Relaxed structures: Pm-3n Mo3Ga(110) on P63/mmc Ru(10-11)

2 cells of Mo3Ga(110) on 5 of Ru(10-11), with [1-1-1] along [4-51-3]; the film is strained by −1.4% and −3.3% in the plane and +2.2% along its normal. The learned potential PET-MAD placed the film on the substrate, for up to three pairs of terminations. DFT then relaxed up to 6 Å on each side of the interface, with the rest of the substrate held and the rest of the film rigid, and the same atoms of each slab alone.

The interface (16 Ga, 48 Mo and 60 Ru atoms), relaxed in r2SCAN+rVV10:
124
Lattice="-6.7479 -4.8653 0 6.7479 -4.8653 0 0 0 38.4" pbc="T T F"
Ru -5.4 -5.038 6.56
Ru -2.7 -5.038 6.56
Ru -0.001 -5.038 6.56
Ru 2.698 -5.038 6.56
Ru 5.397 -5.038 6.56
Ru -1.35 -7.259 6.845
Ru 1.349 -7.259 6.845
Ru -2.699 -2.393 6.845
Ru 0 -2.393 6.845
Ru 2.699 -2.393 6.845
Ru -0.002 -8.813 8.517
Ru -4.051 -3.947 8.517
Ru -1.352 -3.947 8.517
Ru 1.348 -3.947 8.517
Ru 4.047 -3.947 8.517
Ru -2.7 -6.187 8.821
Ru 0 -6.187 8.821
Ru 2.699 -6.187 8.821
Ru -1.35 -1.321 8.821
Ru 1.349 -1.321 8.821
Ru -1.35 -7.674 10.57
Ru 1.349 -7.674 10.57
Ru -2.7 -2.808 10.57
Ru -0.001 -2.808 10.57
Ru 2.698 -2.808 10.57
Ru -4.049 -5.054 10.907
Ru -1.35 -5.054 10.907
Ru 1.349 -5.054 10.907
Ru 4.048 -5.054 10.907
Ru -0.001 -0.188 10.907
Ru -2.712 -6.566 12.58
Ru 0.001 -6.549 12.623
Ru 2.693 -6.546 12.57
Ru -1.347 -1.673 12.641
Ru 1.36 -1.671 12.626
Ru -5.409 -3.945 12.937
Ru -2.732 -3.908 12.933
Ru 2.683 -3.941 12.935
Ru 0.021 -3.907 12.954
Ru 5.41 -3.932 12.958
Ru -1.402 -5.393 14.508
Ru -4.03 -5.411 14.643
Ru 4 -5.411 14.634
Ru 1.372 -5.444 14.694
Ru 0.008 -0.576 14.724
Ru 2.719 -7.7 14.914
Ru 0.055 -7.771 15.013
Ru -2.733 -7.717 14.99
Ru 1.425 -2.791 15.005
Ru -1.428 -2.744 15.06
Ru -0.054 -4.265 16.421
Ru -1.289 -6.548 16.651
Ru 5.24 -4.376 16.832
Ru -5.07 -4.27 16.825
Ru 3.595 -6.504 16.94
Ru 2.456 -4.239 16.988
Ru -3.839 -6.523 17.123
Ru 0.202 -1.643 17.112
Ru -2.498 -4.258 17.407
Ru 1.093 -6.494 17.542
Mo 0.107 -8.886 18.668
Mo -1.637 -1.753 18.743
Mo 0.233 -4.118 18.764
Mo -1.773 -6.52 18.889
Mo 2.633 -7.798 19.437
Mo -4.225 -5.338 19.545
Mo 2.602 -2.923 19.487
Mo 2.628 -5.362 19.576
Mo 0.107 -6.559 20.435
Mo -1.643 -4.145 20.39
Mo 5.11 -4.148 20.398
Mo 0.108 -1.682 20.422
Ga 0.904 -8.976 21.327
Ga 4.304 -6.586 21.337
Ga -2.484 -6.579 21.392
Ga 0.919 -4.121 21.359
Mo 1.78 -6.565 22.222
Mo -3.306 -4.138 22.218
Mo 3.452 -4.146 22.228
Mo 1.756 -1.696 22.23
Mo -0.764 -7.785 23.116
Mo -0.767 -5.353 23.118
Mo 5.98 -5.351 23.115
Mo -0.777 -2.919 23.118
Mo -3.301 -6.566 24.005
Mo 3.454 -6.574 23.997
Mo -4.987 -4.139 23.993
Mo 1.761 -4.144 23.996
Ga 0.919 -6.572 24.892
Ga -2.454 -4.138 24.891
Ga 4.294 -4.138 24.891
Ga 0.918 -1.706 24.892
Mo 0.08 -9.004 25.79
Mo -1.616 -6.571 25.787
Mo 0.08 -4.139 25.79
Mo -1.616 -1.705 25.787
Mo 2.607 -7.788 26.674
Mo -4.141 -5.356 26.673
Mo 2.607 -5.356 26.673
Mo 2.607 -2.923 26.674
Mo 0.078 -6.569 27.553
Mo -1.614 -4.138 27.554
Mo 5.134 -4.138 27.554
Mo 0.078 -1.704 27.553
Ga 0.923 -9.002 28.425
Ga -2.456 -6.571 28.425
Ga 4.292 -6.571 28.425
Ga 0.923 -4.137 28.425
Mo 1.817 -6.571 29.349
Mo 1.817 -1.706 29.349
Mo -3.353 -4.139 29.351
Mo 3.395 -4.139 29.351
Mo -0.768 -7.788 30.144
Mo -0.767 -5.356 30.143
Mo 5.981 -5.356 30.143
Mo -0.768 -2.923 30.144
Mo -3.195 -6.574 31.092
Mo 3.553 -6.574 31.092
Mo -5.088 -4.138 31.092
Mo 1.66 -4.138 31.092
Ga 0.928 -6.572 31.902
Ga -2.462 -4.142 31.903
Ga 4.286 -4.142 31.903
Ga 0.928 -1.707 31.902

The strained slab of Pm-3n Mo3Ga(110) alone (16 Ga and 48 Mo atoms), relaxed in r2SCAN+rVV10:
64
Lattice="-6.7479 -4.8653 0 6.7479 -4.8653 0 0 0 26.88" pbc="T T F"
Mo 0.146 -9.045 6.853
Mo -1.795 -6.599 6.854
Mo 0.141 -4.174 6.854
Mo -1.794 -1.748 6.853
Mo 2.549 -7.829 7.774
Mo -4.198 -5.397 7.776
Mo 2.548 -5.397 7.776
Mo 2.549 -2.964 7.774
Mo -0.003 -6.614 8.394
Mo -1.648 -4.181 8.398
Mo 5.1 -4.181 8.392
Mo -0.002 -1.748 8.394
Ga 0.832 -9.046 9.464
Ga -2.482 -6.614 9.465
Ga 4.266 -6.612 9.464
Ga 0.833 -4.18 9.464
Mo 1.684 -6.613 10.309
Mo -3.335 -4.179 10.31
Mo 3.414 -4.18 10.31
Mo 1.684 -1.747 10.309
Mo -0.824 -7.828 11.214
Mo -0.825 -5.395 11.214
Mo 5.922 -5.395 11.214
Mo -0.824 -2.963 11.213
Mo -3.37 -6.612 12.08
Mo 3.378 -6.612 12.08
Mo -5.029 -4.179 12.082
Mo 1.719 -4.179 12.081
Ga 0.862 -6.612 12.981
Ga -2.511 -4.178 12.981
Ga 4.237 -4.178 12.981
Ga 0.862 -1.746 12.981
Mo 0.023 -9.044 13.88
Mo -1.673 -6.61 13.876
Mo 0.023 -4.179 13.88
Mo -1.673 -1.745 13.876
Mo 2.551 -7.828 14.764
Mo -4.198 -5.395 14.763
Mo 2.55 -5.395 14.763
Mo 2.551 -2.963 14.764
Mo 0.021 -6.609 15.642
Mo -1.671 -4.178 15.644
Mo 5.077 -4.178 15.644
Mo 0.021 -1.744 15.642
Ga 0.866 -9.042 16.515
Ga -2.513 -6.611 16.515
Ga 4.235 -6.611 16.515
Ga 0.866 -4.177 16.515
Mo 1.761 -6.611 17.439
Mo -3.41 -4.179 17.44
Mo 3.338 -4.179 17.44
Mo 1.761 -1.745 17.439
Mo -0.825 -7.828 18.234
Mo -0.824 -5.396 18.232
Mo 5.924 -5.396 18.232
Mo -0.825 -2.963 18.234
Mo -3.251 -6.614 19.181
Mo 3.496 -6.614 19.181
Mo -5.145 -4.178 19.181
Mo 1.603 -4.178 19.181
Ga 0.871 -6.612 19.992
Ga -2.518 -4.182 19.992
Ga 4.229 -4.182 19.992
Ga 0.871 -1.747 19.992

The interface (16 Ga, 48 Mo and 60 Ru atoms), relaxed in r2SCAN+rVV10:
124
Lattice="-6.7479 -4.8653 0 6.7479 -4.8653 0 0 0 40.32" pbc="T T F"
Ru -5.4 -5.038 7.338
Ru -2.7 -5.038 7.338
Ru -0.001 -5.038 7.338
Ru 2.698 -5.038 7.338
Ru 5.397 -5.038 7.338
Ru -1.35 -7.259 7.622
Ru 1.349 -7.259 7.622
Ru -2.699 -2.393 7.622
Ru 0 -2.393 7.622
Ru 2.699 -2.393 7.622
Ru -0.002 -8.813 9.294
Ru -4.051 -3.947 9.294
Ru -1.352 -3.947 9.294
Ru 1.348 -3.947 9.294
Ru 4.047 -3.947 9.294
Ru -2.7 -6.187 9.598
Ru 0 -6.187 9.598
Ru 2.699 -6.187 9.598
Ru -1.35 -1.321 9.598
Ru 1.349 -1.321 9.598
Ru -1.35 -7.674 11.347
Ru 1.349 -7.674 11.347
Ru -2.7 -2.808 11.347
Ru -0.001 -2.808 11.347
Ru 2.698 -2.808 11.347
Ru -4.049 -5.054 11.684
Ru -1.35 -5.054 11.684
Ru 1.349 -5.054 11.684
Ru 4.048 -5.054 11.684
Ru -0.001 -0.188 11.684
Ru 2.703 -6.566 13.377
Ru -2.699 -6.543 13.358
Ru -0.004 -6.545 13.4
Ru -1.352 -1.682 13.399
Ru 1.358 -1.676 13.355
Ru -5.392 -3.934 13.74
Ru -2.703 -3.94 13.74
Ru 0.019 -3.916 13.733
Ru 2.706 -3.94 13.703
Ru 5.378 -3.913 13.726
Ru -1.381 -5.403 15.428
Ru 1.382 -5.419 15.397
Ru 4.027 -5.421 15.409
Ru -0.002 -0.534 15.381
Ru -4.052 -5.408 15.504
Ru -2.703 -7.687 15.734
Ru 1.39 -2.824 15.677
Ru 2.716 -7.661 15.801
Ru 0.001 -7.618 15.793
Ru -1.373 -2.779 15.803
Ru 0.039 -4.364 17.372
Ru 5.357 -4.38 17.394
Ru -5.403 -4.233 17.471
Ru -2.744 -4.216 17.544
Ru 2.765 -4.216 17.616
Ru 0.25 -1.718 17.625
Ru -1.617 -6.502 17.77
Ru 1.372 -6.483 17.793
Ru 4.029 -6.502 17.919
Ru -4.025 -6.111 18.682
Ga -0.359 -8.023 19.174
Ga -1.073 -3.174 19.165
Mo 1.655 -3.379 19.649
Mo -4.566 -3.396 19.728
Mo -0.049 -5.553 19.825
Mo -0.089 -0.807 19.837
Mo 4.138 -4.511 20.105
Mo -2.459 -6.947 20.676
Mo -2.467 -4.539 20.828
Mo -2.511 -1.966 20.883
Mo -4.982 -5.757 21.499
Mo 1.754 -5.741 21.513
Mo 0.184 -8.137 21.613
Mo 0.089 -3.23 21.609
Ga 2.644 -3.339 22.375
Ga -0.733 -5.716 22.49
Ga -4.13 -3.317 22.53
Ga -0.762 -0.79 22.49
Mo -1.607 -8.136 23.373
Mo -3.288 -5.762 23.365
Mo 3.45 -5.704 23.382
Mo -1.586 -3.275 23.394
Mo 0.945 -2.073 24.244
Mo 0.934 -6.928 24.254
Mo -5.811 -4.502 24.273
Mo 0.946 -4.49 24.259
Mo -1.595 -5.718 25.138
Mo 5.153 -5.718 25.138
Mo -3.291 -3.285 25.141
Mo 3.457 -3.285 25.141
Ga -0.754 -8.15 26.035
Ga -4.13 -5.718 26.035
Ga 2.618 -5.718 26.035
Ga -0.754 -3.285 26.035
Mo 1.779 -8.151 26.934
Mo 0.083 -5.717 26.93
Mo 1.779 -3.285 26.934
Mo 0.083 -0.852 26.93
Mo -2.435 -6.937 27.801
Mo -2.436 -4.5 27.801
Mo 4.312 -4.5 27.801
Mo -2.435 -2.071 27.801
Mo 0.075 -8.149 28.71
Mo -4.969 -5.716 28.68
Mo 1.778 -5.716 28.68
Mo 0.075 -3.284 28.71
Ga -4.102 -3.284 29.547
Ga 2.646 -3.284 29.547
Ga -0.748 -5.716 29.552
Ga -0.748 -0.851 29.552
Mo -3.227 -5.718 30.487
Mo 3.52 -5.718 30.487
Mo -1.611 -8.15 30.601
Mo -1.611 -3.285 30.601
Mo 0.964 -6.921 31.255
Mo -5.781 -4.515 31.256
Mo 0.967 -4.515 31.256
Mo 0.964 -2.055 31.255
Mo -1.534 -5.721 32.156
Mo 5.214 -5.721 32.156
Mo -3.429 -3.291 32.193
Mo 3.319 -3.291 32.193
Ga -4.108 -5.725 33.072
Ga 2.64 -5.725 33.072

The strained slab of Pm-3n Mo3Ga(110) alone (16 Ga and 48 Mo atoms), relaxed in r2SCAN+rVV10:
64
Lattice="-6.7479 -4.8653 0 6.7479 -4.8653 0 0 0 28" pbc="T T F"
Ga -0.767 -8.069 6.956
Ga -0.767 -3.204 6.956
Mo 1.798 -8.075 7.841
Mo -0.048 -5.637 7.794
Mo 1.798 -3.209 7.841
Mo -0.048 -0.772 7.794
Mo -2.391 -6.877 8.769
Mo -2.392 -4.399 8.768
Mo 4.356 -4.399 8.768
Mo -2.391 -2.011 8.769
Mo -4.958 -5.638 9.405
Mo 1.79 -5.638 9.405
Mo 0.143 -8.07 9.525
Mo 0.143 -3.205 9.525
Ga -0.707 -5.638 10.461
Ga -4.128 -3.205 10.467
Ga 2.62 -3.205 10.467
Ga -0.707 -0.772 10.461
Mo -3.301 -5.638 11.331
Mo 3.447 -5.638 11.331
Mo -1.596 -8.07 11.351
Mo -1.596 -3.205 11.351
Mo 0.933 -6.858 12.232
Mo -5.815 -4.418 12.231
Mo 0.933 -4.418 12.231
Mo 0.933 -1.993 12.232
Mo -1.597 -5.638 13.103
Mo 5.151 -5.638 13.103
Mo -3.292 -3.205 13.105
Mo 3.455 -3.205 13.105
Ga -0.756 -8.07 13.999
Ga -4.131 -5.638 14
Ga 2.616 -5.638 14
Ga -0.756 -3.205 13.999
Mo 1.777 -8.071 14.898
Mo 0.081 -5.637 14.895
Mo 1.777 -3.205 14.898
Mo 0.081 -0.771 14.895
Mo -2.437 -6.856 15.766
Mo -2.438 -4.419 15.766
Mo 4.31 -4.42 15.766
Mo -2.437 -1.991 15.766
Mo -4.971 -5.636 16.644
Mo 1.777 -5.636 16.644
Mo 0.073 -8.069 16.674
Mo 0.073 -3.204 16.674
Ga -0.75 -5.636 17.516
Ga -4.104 -3.204 17.511
Ga 2.644 -3.204 17.511
Ga -0.75 -0.771 17.516
Mo -3.229 -5.638 18.451
Mo 3.518 -5.638 18.451
Mo -1.613 -8.07 18.565
Mo -1.613 -3.205 18.565
Mo 0.962 -6.841 19.219
Mo -5.783 -4.435 19.22
Mo 0.965 -4.435 19.22
Mo 0.962 -1.975 19.219
Mo -1.536 -5.641 20.121
Mo 5.212 -5.641 20.121
Mo -3.431 -3.211 20.157
Mo 3.317 -3.211 20.157
Ga -4.11 -5.644 21.036
Ga 2.638 -5.644 21.036

The interface (16 Ga, 48 Mo and 60 Ru atoms), relaxed in r2SCAN+rVV10:
124
Lattice="-6.7479 -4.8653 0 6.7479 -4.8653 0 0 0 38.4" pbc="T T F"
Ru -5.4 -5.038 6.666
Ru -2.7 -5.038 6.666
Ru -0.001 -5.038 6.666
Ru 2.698 -5.038 6.666
Ru 5.397 -5.038 6.666
Ru -1.35 -7.259 6.951
Ru 1.349 -7.259 6.951
Ru -2.699 -2.393 6.951
Ru 0 -2.393 6.951
Ru 2.699 -2.393 6.951
Ru -0.002 -8.813 8.623
Ru -4.051 -3.947 8.623
Ru -1.352 -3.947 8.623
Ru 1.348 -3.947 8.623
Ru 4.047 -3.947 8.623
Ru -2.7 -6.187 8.927
Ru 0 -6.187 8.927
Ru 2.699 -6.187 8.927
Ru -1.35 -1.321 8.927
Ru 1.349 -1.321 8.927
Ru -1.35 -7.674 10.676
Ru 1.349 -7.674 10.676
Ru -2.7 -2.808 10.676
Ru -0.001 -2.808 10.676
Ru 2.698 -2.808 10.676
Ru -4.049 -5.054 11.013
Ru -1.35 -5.054 11.013
Ru 1.349 -5.054 11.013
Ru 4.048 -5.054 11.013
Ru -0.001 -0.188 11.013
Ru -2.704 -6.556 12.691
Ru -0.008 -6.567 12.715
Ru 2.698 -6.566 12.72
Ru -1.346 -1.701 12.706
Ru 1.35 -1.687 12.689
Ru -5.403 -3.935 13.046
Ru 0 -3.938 13.035
Ru 2.704 -3.938 13.033
Ru 5.39 -3.944 13.035
Ru -2.706 -3.937 13.055
Ru 1.346 -5.399 14.737
Ru -4.052 -5.384 14.762
Ru -1.345 -5.378 14.754
Ru 4.036 -5.43 14.756
Ru -0.017 -0.529 14.757
Ru 1.339 -2.786 15.043
Ru -2.671 -7.668 15.054
Ru -1.36 -2.795 15.141
Ru -0.008 -7.66 15.15
Ru 2.711 -7.677 15.178
Ru 2.688 -4.299 16.678
Ru 5.378 -4.356 16.79
Ru 0.03 -4.329 16.81
Ru -5.433 -4.294 16.871
Ru -2.715 -4.289 16.872
Ru -4.004 -6.658 16.969
Ru 0.07 -1.675 17.039
Ru 1.277 -6.552 17.144
Ru -1.416 -6.485 17.057
Ru 4.052 -6.554 17.154
Ga -0.513 -7.956 18.733
Ga -1.121 -3.105 18.673
Ga -4.12 -5.279 18.865
Ga 2.687 -5.3 18.863
Mo 1.709 -2.927 19.227
Mo 2.038 -7.764 19.409
Mo -0.022 -5.415 19.375
Mo -0.08 -0.671 19.393
Mo -2.4 -6.662 20.321
Mo 4.301 -6.624 20.501
Mo 4.364 -4.175 20.5
Mo -2.438 -4.239 20.588
Mo 0.172 -7.865 21.224
Mo 0.115 -3.017 21.167
Mo -5.026 -5.42 21.253
Mo 1.728 -5.407 21.25
Ga 2.597 -2.967 22.103
Ga 2.606 -7.84 22.198
Ga -0.725 -5.469 22.166
Ga -0.722 -0.582 22.181
Mo -1.598 -7.868 23.036
Mo -3.274 -5.447 23.044
Mo 3.469 -5.394 23.044
Mo -1.576 -3.009 23.051
Mo -5.808 -4.213 23.933
Mo 0.946 -4.208 23.92
Mo 0.948 -1.785 23.946
Mo 0.943 -6.644 23.953
Mo -1.582 -5.429 24.811
Mo 5.165 -5.429 24.811
Mo -3.278 -2.995 24.814
Mo 3.47 -2.995 24.814
Ga -0.742 -7.861 25.708
Ga -4.117 -5.429 25.708
Ga 2.631 -5.429 25.708
Ga -0.742 -2.995 25.708
Mo 1.792 -7.861 26.607
Mo 0.096 -5.427 26.603
Mo 1.792 -2.996 26.607
Mo 0.096 -0.562 26.603
Mo -2.428 -6.645 27.476
Mo -2.43 -4.213 27.475
Mo 4.318 -4.213 27.475
Mo -2.428 -1.78 27.476
Mo 0.087 -7.861 28.361
Mo -4.947 -5.426 28.358
Mo 1.801 -5.426 28.358
Mo 0.087 -2.996 28.361
Ga -0.754 -5.428 29.214
Ga -4.102 -2.995 29.212
Ga 2.646 -2.995 29.212
Ga -0.754 -0.562 29.214
Mo -1.602 -7.863 30.271
Mo -3.258 -5.429 30.266
Mo 3.49 -5.429 30.266
Mo -1.602 -2.998 30.271
Mo 0.946 -6.641 30.907
Mo -5.804 -4.205 30.909
Mo 0.944 -4.205 30.909
Mo 0.946 -1.776 30.907
Mo -1.478 -5.457 31.807
Mo 5.27 -5.457 31.807
Mo -3.386 -3.012 31.809
Mo 3.362 -3.012 31.809

The strained slab of Pm-3n Mo3Ga(110) alone (16 Ga and 48 Mo atoms), relaxed in r2SCAN+rVV10:
64
Lattice="-6.7479 -4.8653 0 6.7479 -4.8653 0 0 0 26.88" pbc="T T F"
Ga -0.74 -7.856 6.89
Ga -4.146 -5.423 6.89
Ga 2.602 -5.423 6.89
Ga -0.74 -2.991 6.89
Mo 1.824 -7.856 7.654
Mo 0.038 -5.423 7.654
Mo 1.824 -2.99 7.654
Mo 0.038 -0.558 7.654
Mo -2.443 -6.639 8.6
Mo -2.443 -4.206 8.6
Mo 4.304 -4.206 8.6
Mo -2.443 -1.774 8.6
Mo 0.142 -7.854 9.424
Mo -5.029 -5.421 9.424
Mo 1.719 -5.421 9.424
Mo 0.142 -2.989 9.424
Ga -0.755 -5.422 10.34
Ga -4.131 -2.989 10.341
Ga 2.617 -2.989 10.341
Ga -0.755 -0.557 10.34
Mo -1.603 -7.855 11.232
Mo -3.284 -5.422 11.232
Mo 3.464 -5.422 11.232
Mo -1.603 -2.99 11.232
Mo 0.931 -6.639 12.117
Mo -5.817 -4.206 12.117
Mo 0.931 -4.206 12.117
Mo 0.931 -1.773 12.117
Mo -1.595 -5.422 12.995
Mo 5.152 -5.422 12.995
Mo -3.291 -2.989 12.997
Mo 3.457 -2.989 12.997
Ga -0.754 -7.854 13.892
Ga -4.13 -5.422 13.892
Ga 2.618 -5.422 13.892
Ga -0.754 -2.989 13.892
Mo 1.779 -7.855 14.791
Mo 0.083 -5.421 14.787
Mo 1.779 -2.99 14.791
Mo 0.083 -0.556 14.787
Mo -2.441 -6.639 15.66
Mo -2.442 -4.206 15.659
Mo 4.305 -4.206 15.659
Mo -2.441 -1.774 15.66
Mo 0.074 -7.854 16.545
Mo -4.96 -5.42 16.541
Mo 1.788 -5.42 16.541
Mo 0.074 -2.989 16.545
Ga -0.767 -5.421 17.398
Ga -4.115 -2.988 17.396
Ga 2.633 -2.988 17.396
Ga -0.767 -0.556 17.398
Mo -3.271 -5.423 18.45
Mo 3.477 -5.423 18.45
Mo -1.615 -7.857 18.455
Mo -1.615 -2.992 18.455
Mo 0.933 -6.635 19.091
Mo -5.817 -4.198 19.093
Mo 0.931 -4.198 19.093
Mo 0.933 -1.77 19.091
Mo -1.491 -5.451 19.991
Mo 5.257 -5.451 19.991
Mo -3.399 -3.006 19.992
Mo 3.349 -3.006 19.992
